Relaxed structures: amorphous SiO2/HfO2 with an oxide layer of 75% P and 25% B

Each slab has the added oxide between SiO2 below and HfO2 above. Learned potentials melted, quenched and relaxed it. DFT then relaxed only its middle, for up to 12 steps.

A slab (B2Hf24O114P6Si24), relaxed in r2SCAN:
170
Lattice="10.5 0 0 0 10.5 0 0 0 30" pbc="T T F"
O 7.251 0.693 5.308
O 0.292 7.362 5.338
O 4.544 0.043 5.391
O 9.718 9.804 5.423
O 3.735 7.748 5.533
O 1.915 9.595 5.463
O 5.562 2.706 5.781
O 0.119 4.393 5.756
Si 5.759 1.071 5.945
Si 0.486 8.895 5.908
Si 3.477 9.357 5.913
Si 8.717 0.44 6.039
O 9.642 1.796 6.038
O 4.323 5.068 6.038
Si 0.344 5.976 6.235
Si 3.5 6.407 6.495
Si 5.507 4.121 6.653
O 1.92 6.02 6.712
Si 10.071 3.192 6.75
O 6.832 5.11 6.785
O 9.479 6.137 7.164
O 5.866 0.78 7.541
O 8.721 3.647 7.515
O 0.529 8.757 7.542
O 3.595 9.379 7.542
O 8.28 10.356 7.511
Si 8.234 5.179 7.652
O 4.152 6.838 7.922
O 6.113 8.684 7.927
O 0.654 3.058 7.966
O 5.189 3.599 8.161
Si 6.819 10.139 8.194
Si 4.563 8.34 8.346
O 0.574 0.648 8.538
O 3.073 2.045 8.617
Si 1.454 1.983 8.908
Si 0.458 9.596 8.914
O 7.686 5.868 9.001
Si 4.287 2.94 9.302
O 9.619 9.176 9.74
O 6.824 10.149 9.835
O 4.233 8.654 9.855
O 1.638 9.271 9.999
O 3.515 4.097 10.155
O 5.401 2.299 10.27
O 1.43 2.136 10.537
Si 8.027 5.744 10.548
O 8.7 4.294 10.715
O 9.003 6.922 11.018
O 3.739 6.453 11.14
Si 9.36 8.483 11.187
Si 4.203 7.988 11.307
Si 3.057 5.027 11.359
Si 6.641 9.667 11.396
O 1.423 4.861 11.541
O 6.691 5.777 11.51
Si 1.603 9.255 11.63
O 5.708 8.348 11.79
O 3.805 1.513 11.87
Si 2.235 1.603 11.894
Si 5.552 1.88 11.858
O 7.295 2.305 11.853
O 8.136 9.252 11.911
Si 8.37 3.431 12.058
O 0.232 8.495 12.069
O 5.947 0.334 12.245
O 2.989 8.622 12.178
O 1.502 0.218 12.275
O 9.871 3.1 12.569
Si 0.791 3.843 12.655
B 6.754 5.263 12.773
O 3.533 4.576 12.853
O 1.786 2.659 13.055
O 5.353 2.939 13.21
O 7.822 4.524 13.177
O 5.683 5.396 13.637
P 4.676 4.184 13.831
O 0.703 4.865 13.972
P 0.377 5.735 15.137
O 4.227 4.075 15.225
O 9.393 6.116 15.239
O 1.354 6.882 15.383
O 7.405 1.367 15.617
O 4.716 1.343 15.901
P 6.144 0.966 16.36
O 6.982 5.134 16.44
O 6.136 9.919 16.377
O 2.55 0.527 16.469
O 0.542 4.979 16.526
B 3.644 1.314 16.818
O 5.495 7.266 16.873
O 0.106 0.642 16.996
O 9.081 3.255 17.018
O 1.302 8.904 17.034
Hf 8.958 5.182 17.078
Hf 8.732 1.418 17.28
P 1.391 10.381 17.308
P 6.235 6.045 17.383
Hf 1.336 6.795 17.479
O 6.438 1.585 17.781
Hf 6.598 8.809 17.933
O 3.749 1.883 18.02
O 7.46 6.807 18.142
O 10.003 6.808 18.158
O 8.286 9.933 18.184
O 5.448 5.221 18.41
O 1.91 5.29 18.708
O 1.74 0.064 18.816
O 5.322 10.084 18.901
O 2.419 7.763 19.123
O 8.79 4.818 19.201
O 8.82 1.699 19.366
Hf 4.994 1.777 19.539
O 5.003 7.551 19.593
Hf 8.984 6.811 19.983
P 3.559 7.456 20.074
O 6.541 3.155 20.235
O 7.391 8.569 20.164
O 10.163 8.637 20.185
Hf 8.728 10.26 20.2
O 3.848 3.506 20.262
Hf 1.896 4.382 20.368
Hf 5.528 4.798 20.382
O 0.313 3.258 20.535
Hf 8.875 3.378 20.476
Hf 1.397 9.585 20.499
Hf 5.524 9.392 20.702
O 3.487 6.081 20.823
O 4.01 0.658 20.89
O 0.085 0.489 20.992
O 6.928 0.505 20.951
O 7.145 5.937 20.959
O 0.046 6.017 20.965
O 3.434 8.605 21.094
O 1.838 4.697 22.579
O 5.338 4.695 22.578
O 8.835 4.697 22.581
O 1.84 9.947 22.577
O 5.337 9.944 22.578
O 8.835 9.947 22.575
O 1.838 1.974 22.772
O 5.337 1.971 22.773
O 8.837 1.973 22.772
O 1.837 7.222 22.771
O 5.337 7.219 22.772
O 8.836 7.221 22.772
Hf 0.087 0.859 23.059
Hf 3.587 0.856 23.064
Hf 7.087 0.856 23.063
Hf 0.086 6.107 23.064
Hf 3.586 6.106 23.061
Hf 7.086 6.106 23.063
Hf 1.839 3.442 24.163
Hf 5.338 3.441 24.161
Hf 8.837 3.442 24.163
Hf 1.838 8.692 24.159
Hf 5.337 8.69 24.162
Hf 8.837 8.692 24.159
O 0.087 4.735 24.536
O 3.588 4.733 24.534
O 7.085 4.733 24.535
O 0.086 9.985 24.529
O 3.587 9.983 24.535
O 7.088 9.983 24.534
O 0.087 2.294 24.587
O 3.587 2.292 24.59
O 7.088 2.292 24.589
O 0.087 7.545 24.587
O 3.586 7.542 24.586
O 7.087 7.542 24.588

A slab (B2Hf24O114P6Si24), relaxed in r2SCAN:
170
Lattice="10.5 0 0 0 10.5 0 0 0 30" pbc="T T F"
O 6.674 5.241 5.261
O 9.338 4.465 5.402
O 5.724 2.921 5.505
O 8.583 6.984 5.49
O 5.652 0.36 5.634
O 3.814 4.537 5.716
O 0.122 8.522 5.733
O 7.84 9.416 5.729
O 0.932 2.723 5.777
Si 8.158 5.497 5.89
O 5.369 8.294 5.881
O 1.144 0.239 5.976
Si 5.435 4.437 5.96
O 3.397 1.702 6.068
O 3.029 6.829 6.097
Si 9.041 8.372 6.147
Si 5.002 1.686 6.251
Si 6.322 9.556 6.295
Si 0.051 3.935 6.355
Si 1.845 1.586 6.478
O 1.177 5.092 6.577
O 2.973 9.179 6.622
Si 1.333 9.261 6.579
Si 2.759 5.348 6.679
Si 4.019 7.942 6.713
O 5.596 4.886 7.522
O 8.157 5.403 7.518
O 9.838 3.473 7.75
O 5.412 1.902 7.796
O 8.956 8.503 7.769
O 6.14 9.698 7.913
O 1.737 1.59 8.098
O 4.577 7.365 8.149
O 0.969 8.95 8.136
O 3.217 5.222 8.261
Si 8.679 4.283 8.568
Si 4.744 5.787 8.575
O 9.903 0.354 8.831
Si 9.995 9.21 8.781
O 7.448 3.324 9.026
Si 6.166 2.363 9.137
Si 0.708 1.241 9.343
Si 5.966 10.053 9.463
O 6.714 0.974 9.796
O 9.349 5.037 9.78
O 4.99 3.14 9.931
O 5.514 5.776 9.983
O 0.424 2.673 10.068
O 4.484 10.321 10.138
O 6.592 8.782 10.234
O 9.848 8.635 10.293
O 1.287 0.375 10.614
O 2.664 3.805 11.119
Si 4.218 3.291 11.345
Si 1.108 3.315 11.397
Si 9.094 5.083 11.358
Si 6.073 5.513 11.497
O 7.508 4.689 11.633
Si 4.394 0.179 11.745
O 9.059 6.595 11.766
Si 9.445 8.139 11.793
Si 6.564 8.57 11.844
O 4.458 1.811 11.999
O 10.418 4.309 11.977
Si 1.545 0.578 12.232
O 4.977 4.497 12.162
O 6.147 7.009 12.173
O 8.081 8.877 12.318
O 5.54 9.715 12.438
O 2.979 10.328 12.418
O 1.422 2.187 12.507
O 0.08 8.125 12.917
O 0.62 0.063 13.411
O 5.67 2.631 14.437
O 7.432 1.116 14.614
Hf 0.496 8.997 14.6
B 7.007 2.434 14.802
O 2.275 8.143 14.827
O 8.966 9.642 14.913
O 3.546 3.854 15.003
O 7.729 3.387 15.369
P 8.319 0.288 15.583
P 4.654 2.942 15.575
B 3.33 8.36 15.598
O 3.939 9.528 15.812
O 0.552 5.428 15.864
O 9.39 1.37 16.038
O 4.002 1.669 16.054
Hf 1.944 4.11 16.196
O 3.833 7.19 16.322
O 10.345 7.785 16.276
O 0.972 10.487 16.284
O 8.683 5.903 16.384
O 0.933 2.493 16.662
O 5.413 3.615 16.708
P 10.107 6.366 16.691
O 7.527 10.413 16.819
P 0.228 1.148 16.857
Hf 7.237 4.602 16.899
O 5.974 6.188 17.145
Hf 3.976 0.13 17.458
P 4.873 7.166 17.454
O 5.479 8.551 17.699
O 2.722 4.779 17.754
O 10.415 6.125 18.197
O 10.301 1.004 18.314
O 2.675 9.473 18.4
O 3.029 1.732 18.484
O 7.89 3.982 18.579
Hf 7.208 9.404 18.611
O 5.486 0.423 18.746
O 4.184 6.79 18.808
O 8.446 7.94 18.847
Hf 2.549 5.431 19.608
O 7.98 0.265 19.892
P 2.652 2.008 19.924
Hf 9.878 7.173 19.942
O 1.494 7.121 19.975
O 2.089 3.434 20.081
Hf 2.005 9.151 20.134
Hf 9.885 0.791 20.301
O 1.593 0.911 20.344
O 6.276 8.967 20.404
Hf 7.697 4.09 20.538
O 6.513 5.738 20.509
O 10.395 9.215 20.455
Hf 5.888 0.725 20.682
Hf 5.309 7.222 20.671
O 6.538 2.497 20.781
O 3.87 1.82 20.863
O 9.179 2.445 21.027
O 9.136 5.674 20.973
O 3.772 5.817 21.059
O 3.702 9.038 21.067
O 5.17 0.47 22.697
O 10.421 0.479 22.702
O 5.164 3.974 22.692
O 10.415 3.988 22.699
O 5.171 7.469 22.7
O 10.423 7.493 22.709
O 2.64 0.477 22.894
O 7.89 0.478 22.898
O 2.634 3.977 22.885
O 7.887 3.983 22.892
O 2.641 7.48 22.897
O 7.893 7.482 22.904
Hf 3.751 2.228 23.174
Hf 9 2.232 23.179
Hf 3.754 5.726 23.175
Hf 9.005 5.732 23.188
Hf 3.756 9.227 23.181
Hf 9.009 9.232 23.193
Hf 1.167 0.481 24.287
Hf 6.416 0.475 24.285
Hf 1.167 3.98 24.282
Hf 6.412 3.976 24.28
Hf 1.172 7.482 24.292
Hf 6.418 7.474 24.288
O 2.31 2.231 24.704
O 5.115 2.227 24.651
O 7.557 2.228 24.704
O 10.366 2.239 24.653
O 2.316 5.726 24.703
O 5.119 5.72 24.654
O 7.562 5.725 24.713
O 10.374 5.736 24.662
O 2.316 9.232 24.709
O 5.121 9.223 24.658
O 7.562 9.228 24.715
O 10.372 9.24 24.673

A slab (B2Hf24O114P6Si24), relaxed in r2SCAN:
170
Lattice="10.5 0 0 0 10.5 0 0 0 30" pbc="T T F"
O 9.456 5.36 5.298
O 6.75 5.894 5.319
O 4.896 7.964 5.293
O 4.37 0.25 5.594
O 0.571 7.324 5.594
O 1.628 4.806 5.68
O 2.514 9.02 5.695
O 4.18 5.397 5.751
Si 5.356 6.507 5.912
O 3.513 2.834 6.039
Si 0.357 5.767 6.033
Si 4.083 9.208 6.018
O 0.042 10.028 6.048
O 6.089 2.103 6.06
Si 8.049 5.33 6.124
Si 1.043 8.726 6.254
Si 4.574 1.642 6.412
Si 3.06 4.377 6.352
O 7.927 3.803 6.633
O 8.487 1.21 6.829
Si 7.349 2.369 7.041
Si 9.803 0.37 7.252
O 8.207 6.273 7.445
O 5.62 6.753 7.495
O 4.476 9.098 7.598
O 0.142 5.611 7.654
O 1.114 8.47 7.846
O 4.504 1.344 8.016
O 0.369 1.413 7.956
O 2.906 4.525 7.976
Si 4.758 7.742 8.432
O 9.441 9.755 8.38
O 6.78 2.412 8.577
Si 9.351 6.058 8.559
O 3.315 7.041 8.599
Si 0.017 8.71 9.004
Si 5.601 1.504 9.22
Si 2.833 5.617 9.162
O 9.593 7.434 9.323
O 6.136 0.021 9.647
Si 0.547 1.768 9.555
O 0.827 3.333 9.748
O 9.277 4.924 9.693
O 1.384 5.823 9.849
O 5.413 7.864 9.885
O 9.667 1.407 10.335
Si 0.277 4.721 10.31
O 1.804 1.097 10.358
O 3.794 5.161 10.376
O 0.801 9.034 10.366
O 5.124 2.267 10.567
Si 6.817 10.164 11.09
O 8.406 9.7 11.168
O 3.232 8.424 11.297
Si 4.811 8.069 11.386
Si 8.848 0.759 11.571
O 7.256 1.169 11.652
Si 1.671 8.694 11.687
O 0.173 4.934 11.883
O 5.759 9.273 11.943
Si 2.073 1.065 11.974
Si 3.982 5.356 11.972
Si 4.839 2.441 12.152
O 4.907 6.68 12.222
O 3.584 1.448 12.367
O 4.727 4.017 12.447
O 1.018 7.473 12.53
O 1.698 10.087 12.532
O 1.2 2.199 12.733
O 2.599 5.461 12.796
O 9.568 1.199 12.936
Si 1.032 5.878 12.896
B 10.445 2.222 13.259
O 5.8 2.046 13.486
O 10.053 3.197 14.092
O 8.057 8.668 14.148
O 0.277 5.54 14.279
B 10.23 4.388 14.774
O 4.107 3.011 14.949
P 5.519 2.32 14.982
O 5.631 8.76 15.108
P 7.133 8.429 15.244
O 6.523 3.291 15.61
O 5.407 1.024 15.741
O 2.01 4.176 15.661
O 9.547 4.405 15.97
O 7.167 7.066 15.974
P 3.391 3.949 16.06
O 4.341 5.187 16.111
O 2.965 9.675 16.16
O 8.243 1.434 16.392
O 9.932 10.109 16.443
O 0.926 7.467 16.508
O 7.434 9.535 16.52
Hf 4.806 9.785 16.692
Hf 8.185 3.467 16.906
P 8.558 0.067 16.953
Hf 1.247 9.46 17.028
Hf 5.787 6.091 17.134
O 3.599 3.129 17.346
O 5.12 7.958 17.829
O 7.33 5.023 17.948
P 0.707 6.897 17.91
O 9.825 6.331 18.148
O 4.491 0.4 18.362
O 1.741 5.879 18.4
O 8.488 0.059 18.466
O 1.773 0.185 18.547
O 9.011 2.782 18.612
O 1.003 2.59 18.693
O 1.054 8.236 18.723
Hf 2.997 2.046 18.926
O 4.86 5.634 18.868
P 10.234 2.694 19.542
O 8.283 7.933 19.57
O 4.954 2.574 19.763
Hf 8.564 6.126 19.831
Hf 4.916 7.556 19.893
O 2.815 3.755 20.191
O 10.277 4.086 20.22
O 6.173 9.096 20.194
Hf 5.098 0.307 20.301
Hf 1.486 5.284 20.339
O 3.487 8.89 20.292
Hf 8.313 9.79 20.339
Hf 4.729 4.414 20.418
Hf 1.634 9.761 20.353
O 10.138 1.587 20.586
O 10.227 9.464 20.649
O 3.068 0.967 20.746
O 6.539 6.214 20.724
O 6.896 0.955 20.824
O 3.337 6.243 20.82
O 10.333 6.468 20.814
O 1.472 5.123 22.424
O 4.979 5.123 22.426
O 8.472 5.12 22.427
O 1.472 10.372 22.424
O 4.982 10.372 22.425
O 8.473 10.371 22.428
O 1.471 2.396 22.616
O 4.974 2.397 22.618
O 8.471 2.396 22.624
O 1.474 7.647 22.616
O 4.976 7.647 22.619
O 8.474 7.646 22.622
Hf 3.224 1.283 22.907
Hf 6.722 1.28 22.913
Hf 10.221 1.281 22.91
Hf 3.224 6.533 22.907
Hf 6.725 6.53 22.911
Hf 10.223 6.532 22.909
Hf 1.473 3.867 24.006
Hf 4.974 3.867 24.008
Hf 8.472 3.866 24.011
Hf 1.475 9.117 24.006
Hf 4.977 9.117 24.008
Hf 8.475 9.116 24.011
O 3.221 2.719 24.431
O 6.72 2.716 24.438
O 10.224 2.719 24.435
O 3.222 5.159 24.377
O 6.723 5.157 24.385
O 10.222 5.159 24.382
O 3.224 7.969 24.433
O 6.725 7.966 24.437
O 10.226 7.968 24.434
O 3.225 10.409 24.376
O 6.724 10.407 24.386
O 10.223 10.409 24.383

A slab (B2Hf24O114P6Si24), relaxed in r2SCAN:
170
Lattice="10.5 0 0 0 10.5 0 0 0 30" pbc="T T F"
O 3.771 7.743 5.266
O 9.585 5.311 5.37
O 9.933 0.17 5.545
O 9.465 2.635 5.493
O 1.26 6.575 5.543
O 5.697 9.625 5.547
O 1.648 9.165 5.644
O 7.476 1.032 5.907
O 9.752 8.157 5.923
O 6.062 6.858 6.038
Si 2.315 7.725 5.963
Si 10.224 6.617 6.108
Si 5.131 8.196 6.053
O 4.958 1.707 6.244
Si 9.016 1.282 6.261
Si 9.757 3.975 6.298
Si 0.182 9.459 6.26
Si 6.038 0.501 6.37
O 5.662 4.224 6.612
O 0.708 3.971 7.015
Si 4.71 3.021 7.182
O 3.136 3.356 7.21
Si 5.891 5.716 7.212
O 8.655 4.036 7.487
O 2.402 7.455 7.573
O 4.741 8.423 7.624
O 9.818 6.382 7.679
O 0.458 9.829 7.836
O 6.136 0.165 7.93
O 9.345 1.273 7.881
Si 1.774 3.389 8.08
O 4.539 5.926 8.103
O 7.151 5.95 8.201
Si 8.667 5.42 8.32
Si 3.788 7.325 8.38
O 1.317 1.88 8.511
Si 0.189 0.711 8.67
O 5.104 2.772 8.726
O 2.027 4.409 9.268
Si 6.581 0.01 9.486
O 7.91 9.582 9.723
O 3.474 7.972 9.823
O 9.108 5.321 9.873
O 10.269 0.059 10.137
O 6.795 1.507 10.162
Si 5.646 2.668 10.232
O 5.341 9.786 10.231
O 9.844 7.775 10.589
Si 9.261 9.333 10.638
Si 3.887 9.276 10.725
O 2.902 0.097 10.76
O 5.946 4.145 10.91
Si 2.051 4.402 10.878
Si 9.929 6.164 10.999
O 4.45 2.124 11.138
O 0.905 5.491 11.228
O 1.924 2.793 11.256
O 3.459 4.972 11.431
Si 3 1.564 11.505
Si 4.993 5.027 11.926
O 5.503 6.571 12.101
O 4.081 8.544 12.168
O 8.755 9.452 12.204
O 9.252 5.813 12.416
B 5.277 7.91 12.386
O 1.22 9.714 12.677
O 6.263 8.748 12.832
O 3.056 1.396 13.09
Si 7.78 8.838 13.334
O 4.992 4.343 13.434
O 7.354 4.745 13.808
Si 8.563 5.863 13.855
O 8.072 7.4 13.957
P 1.095 9.723 14.123
O 8.566 1.885 14.499
O 10.343 0.101 14.591
P 6.03 4.511 14.621
O 7.9 9.897 14.635
Si 3.122 1.324 14.655
O 1.058 8.409 14.89
P 8.919 0.583 15.022
O 2.256 10.451 14.992
O 4.602 1.289 15.236
O 9.39 5.529 15.188
O 2.276 2.611 15.252
O 6.128 3.111 15.293
O 5.741 5.575 15.585
B 5.651 1.933 15.86
O 9.198 8.139 16.264
O 5.949 8.502 16.504
O 8.881 0.397 16.591
P 1.902 2.739 16.769
O 3.693 7.157 16.758
Hf 1.816 8.632 16.805
Hf 9.637 6.364 16.932
O 1.043 6.635 16.923
O 6.229 1.414 16.965
O 0.436 2.404 16.98
Hf 7.794 9.108 17.127
O 3.697 9.517 17.107
P 4.627 8.3 17.248
O 2.31 4.124 17.261
O 2.792 1.671 17.436
O 0.786 10.081 17.601
O 9.138 4.858 18.257
Hf 2.688 5.919 18.256
Hf 10.15 0.952 18.375
O 8.351 7.78 18.577
O 4.962 8.012 18.712
O 8.443 2.489 18.806
O 1.97 7.911 18.753
O 4.856 2.731 18.903
O 7.802 10.313 18.89
Hf 6.513 1.483 18.985
Hf 3.263 1.413 19.366
P 8.573 3.968 19.35
O 4.169 5.338 19.441
O 5.04 0.219 19.549
O 1.103 1.988 19.478
O 1.386 5.362 19.619
O 7.204 4.49 19.786
O 10.138 10.156 20.008
Hf 8.441 8.798 20.296
O 2.743 10.258 20.348
Hf 5.197 3.978 20.407
Hf 1.286 8.831 20.398
Hf 1.187 3.73 20.496
O 9.658 3.803 20.459
Hf 4.637 8.957 20.477
O 6.403 2.293 20.899
O 3.123 2.848 20.857
O 10.062 7.766 20.943
O 6.53 8.245 20.921
O 3.056 7.807 21.028
O 1.271 3.801 22.575
O 4.776 3.8 22.569
O 8.275 3.802 22.572
O 1.276 9.052 22.585
O 4.777 9.053 22.585
O 8.279 9.055 22.587
O 1.275 1.274 22.773
O 4.775 1.273 22.772
O 8.275 1.274 22.779
O 1.277 6.526 22.773
O 4.777 6.527 22.768
O 8.276 6.529 22.774
Hf 3.025 2.391 23.055
Hf 6.525 2.389 23.057
Hf 10.024 2.392 23.061
Hf 3.027 7.643 23.066
Hf 6.526 7.644 23.065
Hf 10.027 7.645 23.067
Hf 1.275 5.055 24.159
Hf 4.775 5.053 24.154
Hf 8.274 5.053 24.157
Hf 1.275 10.308 24.168
Hf 4.775 10.308 24.169
Hf 8.275 10.306 24.172
O 3.026 3.762 24.524
O 6.524 3.76 24.526
O 10.022 3.761 24.532
O 3.025 9.014 24.539
O 6.527 9.012 24.541
O 10.028 9.014 24.542
O 3.025 0.958 24.59
O 6.522 0.955 24.593
O 10.026 0.957 24.594
O 3.027 6.202 24.587
O 6.523 6.201 24.586
O 10.025 6.202 24.587

A slab (B2Hf24O114P6Si24), relaxed in r2SCAN:
170
Lattice="10.5 0 0 0 10.5 0 0 0 30" pbc="T T F"
O 0.125 0.099 5.237
O 0.422 7.996 5.295
O 2.744 9.601 5.444
O 8.546 9.056 5.541
O 8.246 1.367 5.662
Si 1.164 9.407 5.703
O 7.656 3.997 5.846
O 8.871 6.288 5.805
Si 9.131 0.048 5.944
Si 9.46 7.758 6.025
O 4.395 0.877 6.394
O 6.388 6.367 6.381
O 4.925 8.612 6.459
Si 7.702 5.45 6.58
Si 3.871 9.848 6.629
Si 7.792 2.586 6.652
O 3.899 6.18 7.102
Si 5.206 7.167 7.142
O 3.931 3.467 7.205
O 6.352 2.299 7.305
O 1.158 9.436 7.315
Si 4.771 2.083 7.437
O 9.299 10.493 7.574
O 9.624 7.905 7.66
O 8.867 2.793 7.863
Si 3.706 4.853 8.037
Si 10.282 9.322 8.121
O 7.91 5.144 8.186
O 3.472 9.816 8.217
O 2.251 5.004 8.736
O 5.641 7.363 8.707
O 1.824 1.545 9.028
O 4.45 1.598 8.95
Si 8.786 3.986 8.974
Si 3.189 0.584 9.232
O 4.865 4.993 9.193
O 10.419 3.807 9.286
O 10.489 9.478 9.722
Si 0.688 2.466 9.762
Si 4.824 6.512 9.826
O 3.291 7.037 9.926
Si 2.135 5.847 10.184
O 10.001 1.502 10.292
O 8.095 3.997 10.438
O 8.092 10.281 10.448
O 3.115 10.466 10.732
Si 9.675 10.482 10.681
O 0.752 6.175 10.757
O 5.559 9.716 11.1
O 1.404 2.91 11.2
O 3.1 4.863 11.193
O 5.433 6.593 11.333
Si 7.083 9.787 11.595
Si 4.124 9.877 11.862
Si 8.322 4.209 12.011
O 7.698 8.36 12.07
O 10.021 10.34 12.296
O 9.903 3.935 12.398
P 0.771 3.308 12.533
O 3.865 8.419 12.532
O 7.952 5.678 12.553
Si 3.251 4.625 12.746
Si 4.738 7.071 12.738
O 7.064 0.378 12.774
O 7.521 3.048 12.774
O 4.059 0.396 13.117
Si 7.56 7.144 13.109
O 4.148 3.384 13.231
O 0.646 1.988 13.325
O 1.729 4.189 13.3
O 3.779 5.981 13.448
Si 10.168 0.73 13.63
Si 7.365 1.693 13.65
O 6.055 7.22 13.705
O 0.242 6.057 14.159
O 8.836 1.326 14.288
O 8.616 7.51 14.349
Hf 4.21 1.826 14.392
O 6.193 1.894 14.704
O 0.457 10.358 14.795
P 9.861 6.839 14.988
O 2.378 2.091 15.36
O 0.189 8.061 15.668
P 0.148 9.556 16.078
O 9.26 6.137 16.258
O 4.396 1.346 16.55
O 9.247 9.922 16.544
O 3.786 4.111 16.712
O 5.245 6.198 16.909
O 6.926 7.979 16.898
O 10.069 3.827 17.065
Hf 2.762 2.347 17.18
O 1.177 9.773 17.163
O 6.09 10.406 17.215
P 9.912 5.234 17.447
B 5.284 0.915 17.479
P 4.84 4.827 17.549
B 5.943 7.32 17.484
O 6.057 3.947 17.735
O 0.736 5.981 17.8
Hf 7.771 9.691 17.847
O 8.86 5.504 18.543
O 5.262 1.557 18.712
O 1.911 3.408 18.699
O 5.737 7.534 18.847
O 2.808 0.875 18.852
O 4.112 5.167 18.925
O 8.057 1.053 18.95
O 3.15 8.099 19.009
O 8.431 8.325 19.139
Hf 1.822 9.661 19.25
Hf 2.004 6.354 19.345
Hf 6.808 2.774 19.441
Hf 7.444 6.491 19.627
O 6.683 4.705 20.005
O 0.83 7.777 20
O 0.047 10.188 19.973
P 1.469 3.421 20.159
O 0.348 2.447 20.417
O 1.087 4.87 20.426
Hf 4.173 1.064 20.509
O 5.354 9.998 20.51
Hf 4.521 8.2 20.613
Hf 9.266 1.184 20.664
O 5.275 2.83 20.786
Hf 9.59 8.437 20.795
Hf 4.867 4.923 20.912
O 2.705 3.007 21.045
O 8.02 2.694 21.062
O 3.221 6.405 21.08
O 5.804 6.699 21.135
O 2.837 9.923 21.062
O 8.518 6.723 21.196
O 8.345 9.982 21.276
O 4.18 1.232 22.821
O 9.432 1.233 22.832
O 4.18 4.739 22.826
O 9.431 4.736 22.834
O 4.18 8.232 22.823
O 9.433 8.23 22.833
O 1.653 1.232 23.019
O 6.905 1.233 23.023
O 1.651 4.736 23.013
O 6.906 4.734 23.023
O 1.65 8.229 23.019
O 6.904 8.234 23.025
Hf 2.769 2.985 23.301
Hf 8.022 2.983 23.313
Hf 2.771 6.483 23.305
Hf 8.022 6.485 23.317
Hf 2.768 9.981 23.303
Hf 8.02 9.983 23.315
Hf 0.188 1.231 24.414
Hf 5.431 1.232 24.407
Hf 0.188 4.732 24.414
Hf 5.434 4.733 24.41
Hf 0.185 8.23 24.417
Hf 5.43 8.233 24.411
O 1.335 2.985 24.83
O 4.138 2.984 24.775
O 6.579 2.983 24.834
O 9.392 2.983 24.788
O 1.334 6.478 24.837
O 4.136 6.492 24.784
O 6.578 6.481 24.838
O 9.39 6.489 24.793
O 1.335 9.98 24.836
O 4.137 9.984 24.776
O 6.579 9.984 24.839
O 9.393 9.985 24.786
